Relaxed crystal structures

W3Sb (P4/nmm), relaxed in r2SCAN:
{"group": "P4/nmm", "origin": 2, "cell": {"a": 3.208, "c": 14.555}, "sites": [["W", "2c", 0.25, 0.25, 0.0516], ["W", "2c", 0.25, 0.25, 0.8366], ["W", "2c", 0.25, 0.25, 0.2629], ["Sb", "2c", 0.25, 0.25, 0.6126]]}

W3Sn (P4/nmm), relaxed in r2SCAN:
{"group": "P4/nmm", "origin": 2, "cell": {"a": 3.194, "c": 14.432}, "sites": [["W", "2c", 0.25, 0.25, 0.0522], ["W", "2c", 0.25, 0.25, 0.8348], ["W", "2c", 0.25, 0.25, 0.2652], ["Sn", "2c", 0.25, 0.25, 0.6021]]}

W7Ge (P4/nmm), relaxed in r2SCAN:
{"group": "P4/nmm", "origin": 2, "cell": {"a": 3.188, "c": 24.744}, "sites": [["W", "2c", 0.25, 0.25, 0.0317], ["W", "2c", 0.25, 0.25, 0.9042], ["W", "2c", 0.25, 0.25, 0.1594], ["W", "2c", 0.25, 0.25, 0.7765], ["W", "2c", 0.25, 0.25, 0.2867], ["W", "2c", 0.25, 0.25, 0.6502], ["W", "2c", 0.25, 0.25, 0.4148], ["Ge", "2c", 0.25, 0.25, 0.5318]]}

W17InAs2 (P4/mmm), relaxed in r2SCAN:
{"group": "P4/mmm", "cell": {"a": 3.183, "c": 32.798}, "sites": [["In", "1a", 0, 0, 0], ["As", "2h", 0.5, 0.5, 0.0745], ["W", "2g", 0, 0, 0.1159], ["W", "2h", 0.5, 0.5, 0.1638], ["W", "2g", 0, 0, 0.2114], ["W", "2h", 0.5, 0.5, 0.2593], ["W", "2g", 0, 0, 0.3075], ["W", "2h", 0.5, 0.5, 0.3555], ["W", "2g", 0, 0, 0.4038], ["W", "2h", 0.5, 0.5, 0.4518], ["W", "1b", 0, 0, 0.5]]}

W17InAs2 (P4/mmm), relaxed in r2SCAN:
{"group": "P4/mmm", "cell": {"a": 3.173, "c": 33.911}, "sites": [["W", "1a", 0, 0, 0], ["W", "2g", 0, 0, 0.0933], ["W", "2g", 0, 0, 0.1866], ["W", "2g", 0, 0, 0.2797], ["W", "2g", 0, 0, 0.372], ["W", "2h", 0.5, 0.5, 0.0467], ["W", "2h", 0.5, 0.5, 0.1401], ["W", "2h", 0.5, 0.5, 0.2334], ["W", "2h", 0.5, 0.5, 0.3261], ["In", "1d", 0.5, 0.5, 0.5], ["As", "2h", 0.5, 0.5, 0.4134]]}

W17InP2 (P4/mmm), relaxed in r2SCAN:
{"group": "P4/mmm", "cell": {"a": 3.168, "c": 33.179}, "sites": [["W", "1a", 0, 0, 0], ["W", "2g", 0, 0, 0.0956], ["W", "2g", 0, 0, 0.1912], ["W", "2g", 0, 0, 0.2867], ["W", "2g", 0, 0, 0.3827], ["W", "2h", 0.5, 0.5, 0.0478], ["W", "2h", 0.5, 0.5, 0.1434], ["W", "2h", 0.5, 0.5, 0.2388], ["W", "2h", 0.5, 0.5, 0.3329], ["In", "1d", 0.5, 0.5, 0.5], ["P", "2h", 0.5, 0.5, 0.4164]]}

W17GaP2 (P4/mmm), relaxed in r2SCAN:
{"group": "P4/mmm", "cell": {"a": 3.166, "c": 32.671}, "sites": [["W", "1a", 0, 0, 0], ["W", "2g", 0, 0, 0.097], ["W", "2g", 0, 0, 0.194], ["W", "2g", 0, 0, 0.291], ["W", "2g", 0, 0, 0.3886], ["W", "2h", 0.5, 0.5, 0.0485], ["W", "2h", 0.5, 0.5, 0.1455], ["W", "2h", 0.5, 0.5, 0.2424], ["W", "2h", 0.5, 0.5, 0.338], ["Ga", "1d", 0.5, 0.5, 0.5], ["P", "2h", 0.5, 0.5, 0.4232]]}

W3P (P4/nmm), relaxed in r2SCAN:
{"group": "P4/nmm", "origin": 2, "cell": {"a": 3.177, "c": 11.858}, "sites": [["W", "2c", 0.25, 0.25, 0.068], ["W", "2c", 0.25, 0.25, 0.8061], ["W", "2c", 0.25, 0.25, 0.3442], ["P", "2c", 0.25, 0.25, 0.5679]]}

Ta4W18AsP (P4mm), relaxed in r2SCAN:
{"group": "P4mm", "cell": {"a": 3.197, "c": 37.64}, "sites": [["P", "1b", 0.5, 0.5, -0.0004], ["W", "1a", 0, 0, 0.026], ["W", "1b", 0.5, 0.5, 0.0728], ["W", "1a", 0, 0, 0.1122], ["Ta", "1b", 0.5, 0.5, 0.1559], ["W", "1a", 0, 0, 0.1996], ["W", "1b", 0.5, 0.5, 0.2406], ["W", "1a", 0, 0, 0.2832], ["W", "1b", 0.5, 0.5, 0.3241], ["Ta", "1a", 0, 0, 0.3679], ["W", "1b", 0.5, 0.5, 0.4116], ["W", "1a", 0, 0, 0.4526], ["W", "1b", 0.5, 0.5, 0.4952], ["W", "1a", 0, 0, 0.5362], ["Ta", "1b", 0.5, 0.5, 0.5799], ["W", "1a", 0, 0, 0.6237], ["W", "1b", 0.5, 0.5, 0.6646], ["W", "1a", 0, 0, 0.7072], ["W", "1b", 0.5, 0.5, 0.7483], ["Ta", "1a", 0, 0, 0.7919], ["W", "1b", 0.5, 0.5, 0.8354], ["W", "1a", 0, 0, 0.8752], ["W", "1b", 0.5, 0.5, 0.9209], ["As", "1a", 0, 0, 0.9524]]}

Ta2W9As (P4/nmm), relaxed in PBEsol:
{"group": "P4/nmm", "origin": 2, "cell": {"a": 3.189, "c": 37.598}, "sites": [["W", "2c", 0.25, 0.25, 0.0212], ["W", "2c", 0.25, 0.25, 0.9379], ["Ta", "2c", 0.25, 0.25, 0.1054], ["W", "2c", 0.25, 0.25, 0.8512], ["W", "2c", 0.25, 0.25, 0.1896], ["W", "2c", 0.25, 0.25, 0.768], ["W", "2c", 0.25, 0.25, 0.2729], ["Ta", "2c", 0.25, 0.25, 0.6838], ["W", "2c", 0.25, 0.25, 0.3592], ["W", "2c", 0.25, 0.25, 0.6011], ["W", "2c", 0.25, 0.25, 0.4442], ["As", "2c", 0.25, 0.25, 0.5245]]}

Ta4W18AsP (P4mm), relaxed in PBEsol:
{"group": "P4mm", "cell": {"a": 3.181, "c": 37.439}, "sites": [["P", "1b", 0.5, 0.5, -0.0015], ["W", "1a", 0, 0, 0.0257], ["W", "1b", 0.5, 0.5, 0.0726], ["W", "1a", 0, 0, 0.1122], ["Ta", "1b", 0.5, 0.5, 0.1557], ["W", "1a", 0, 0, 0.1993], ["W", "1b", 0.5, 0.5, 0.2404], ["W", "1a", 0, 0, 0.2831], ["W", "1b", 0.5, 0.5, 0.3241], ["Ta", "1a", 0, 0, 0.3678], ["W", "1b", 0.5, 0.5, 0.4114], ["W", "1a", 0, 0, 0.4526], ["W", "1b", 0.5, 0.5, 0.4952], ["W", "1a", 0, 0, 0.5364], ["Ta", "1b", 0.5, 0.5, 0.58], ["W", "1a", 0, 0, 0.6236], ["W", "1b", 0.5, 0.5, 0.6647], ["W", "1a", 0, 0, 0.7073], ["W", "1b", 0.5, 0.5, 0.7485], ["Ta", "1a", 0, 0, 0.7921], ["W", "1b", 0.5, 0.5, 0.8354], ["W", "1a", 0, 0, 0.8753], ["W", "1b", 0.5, 0.5, 0.9213], ["As", "1a", 0, 0, 0.9532]]}

Ta4W18SbP (P4mm), relaxed in PBEsol:
{"group": "P4mm", "cell": {"a": 3.186, "c": 38.046}, "sites": [["P", "1b", 0.5, 0.5, 0.002], ["W", "1a", 0, 0, 0.0266], ["W", "1b", 0.5, 0.5, 0.0718], ["W", "1a", 0, 0, 0.1112], ["Ta", "1b", 0.5, 0.5, 0.1541], ["W", "1a", 0, 0, 0.1971], ["W", "1b", 0.5, 0.5, 0.2374], ["W", "1a", 0, 0, 0.2794], ["W", "1b", 0.5, 0.5, 0.3197], ["Ta", "1a", 0, 0, 0.3626], ["W", "1b", 0.5, 0.5, 0.4055], ["W", "1a", 0, 0, 0.4459], ["W", "1b", 0.5, 0.5, 0.4878], ["W", "1a", 0, 0, 0.5283], ["Ta", "1b", 0.5, 0.5, 0.5711], ["W", "1a", 0, 0, 0.614], ["W", "1b", 0.5, 0.5, 0.6544], ["W", "1a", 0, 0, 0.6962], ["W", "1b", 0.5, 0.5, 0.7367], ["Ta", "1a", 0, 0, 0.7796], ["W", "1b", 0.5, 0.5, 0.8217], ["W", "1a", 0, 0, 0.8623], ["W", "1b", 0.5, 0.5, 0.9035], ["Sb", "1a", 0, 0, 0.9461]]}

Ta4W18SbP (P4mm), relaxed in r2SCAN:
{"group": "P4mm", "cell": {"a": 3.206, "c": 38.208}, "sites": [["P", "1b", 0.5, 0.5, 0.0022], ["W", "1a", 0, 0, 0.0264], ["W", "1b", 0.5, 0.5, 0.0715], ["W", "1a", 0, 0, 0.1108], ["Ta", "1b", 0.5, 0.5, 0.1538], ["W", "1a", 0, 0, 0.1968], ["W", "1b", 0.5, 0.5, 0.2371], ["W", "1a", 0, 0, 0.2791], ["W", "1b", 0.5, 0.5, 0.3194], ["Ta", "1a", 0, 0, 0.3624], ["W", "1b", 0.5, 0.5, 0.4053], ["W", "1a", 0, 0, 0.4456], ["W", "1b", 0.5, 0.5, 0.4876], ["W", "1a", 0, 0, 0.5278], ["Ta", "1b", 0.5, 0.5, 0.5708], ["W", "1a", 0, 0, 0.6138], ["W", "1b", 0.5, 0.5, 0.6542], ["W", "1a", 0, 0, 0.696], ["W", "1b", 0.5, 0.5, 0.7365], ["W", "1a", 0, 0, 0.7784], ["W", "1b", 0.5, 0.5, 0.8185], ["Ta", "1a", 0, 0, 0.8615], ["W", "1b", 0.5, 0.5, 0.9036], ["Sb", "1a", 0, 0, 0.9447]]}

W17InAs2 (I-4m2), relaxed in r2SCAN:
{"group": "I-4m2", "cell": {"a": 3.176, "c": 67.186}, "sites": [["W", "2a", 0, 0, 0], ["W", "4e", 0, 0, 0.0471], ["W", "4e", 0, 0, 0.0941], ["W", "4e", 0, 0, 0.1411], ["W", "4e", 0, 0, 0.1878], ["W", "4e", 0, 0, 0.4764], ["W", "4e", 0, 0, 0.4293], ["W", "4e", 0, 0, 0.3822], ["W", "4e", 0, 0, 0.3355], ["As", "4e", 0, 0, 0.2916], ["In", "2c", 0, 0.5, 0.25]]}

W17InAs2 (P4/nmm), relaxed in r2SCAN:
{"group": "P4/nmm", "origin": 2, "cell": {"a": 3.178, "c": 67.215}, "sites": [["In", "2c", 0.25, 0.25, 0.0191], ["As", "2c", 0.25, 0.25, 0.0624], ["As", "2c", 0.25, 0.25, 0.4784], ["W", "2c", 0.25, 0.25, 0.1063], ["W", "2c", 0.25, 0.25, 0.153], ["W", "2c", 0.25, 0.25, 0.2], ["W", "2c", 0.25, 0.25, 0.2471], ["W", "2c", 0.25, 0.25, 0.2942], ["W", "2c", 0.25, 0.25, 0.3412], ["W", "2c", 0.25, 0.25, 0.3883], ["W", "2c", 0.25, 0.25, 0.435], ["W", "2c", 0.25, 0.25, 0.917], ["W", "2c", 0.25, 0.25, 0.8704], ["W", "2c", 0.25, 0.25, 0.8235], ["W", "2c", 0.25, 0.25, 0.7764], ["W", "2c", 0.25, 0.25, 0.7294], ["W", "2c", 0.25, 0.25, 0.6823], ["W", "2c", 0.25, 0.25, 0.6353], ["W", "2c", 0.25, 0.25, 0.5883], ["W", "2c", 0.25, 0.25, 0.5419]]}

W17InAs2 (I4mm), relaxed in r2SCAN:
{"group": "I4mm", "cell": {"a": 3.176, "c": 67.236}, "sites": [["W", "2a", 0, 0, 0], ["W", "2a", 0, 0, 0.047], ["W", "2a", 0, 0, 0.953], ["W", "2a", 0, 0, 0.0941], ["W", "2a", 0, 0, 0.9059], ["W", "2a", 0, 0, 0.141], ["W", "2a", 0, 0, 0.8589], ["W", "2a", 0, 0, 0.1876], ["W", "2a", 0, 0, 0.8123], ["W", "2a", 0, 0, 0.5236], ["W", "2a", 0, 0, 0.4765], ["W", "2a", 0, 0, 0.5706], ["W", "2a", 0, 0, 0.4294], ["W", "2a", 0, 0, 0.6177], ["W", "2a", 0, 0, 0.3823], ["W", "2a", 0, 0, 0.6644], ["W", "2a", 0, 0, 0.3356], ["As", "2a", 0, 0, 0.7085], ["As", "2a", 0, 0, 0.2919], ["In", "2a", 0, 0, 0.7519]]}
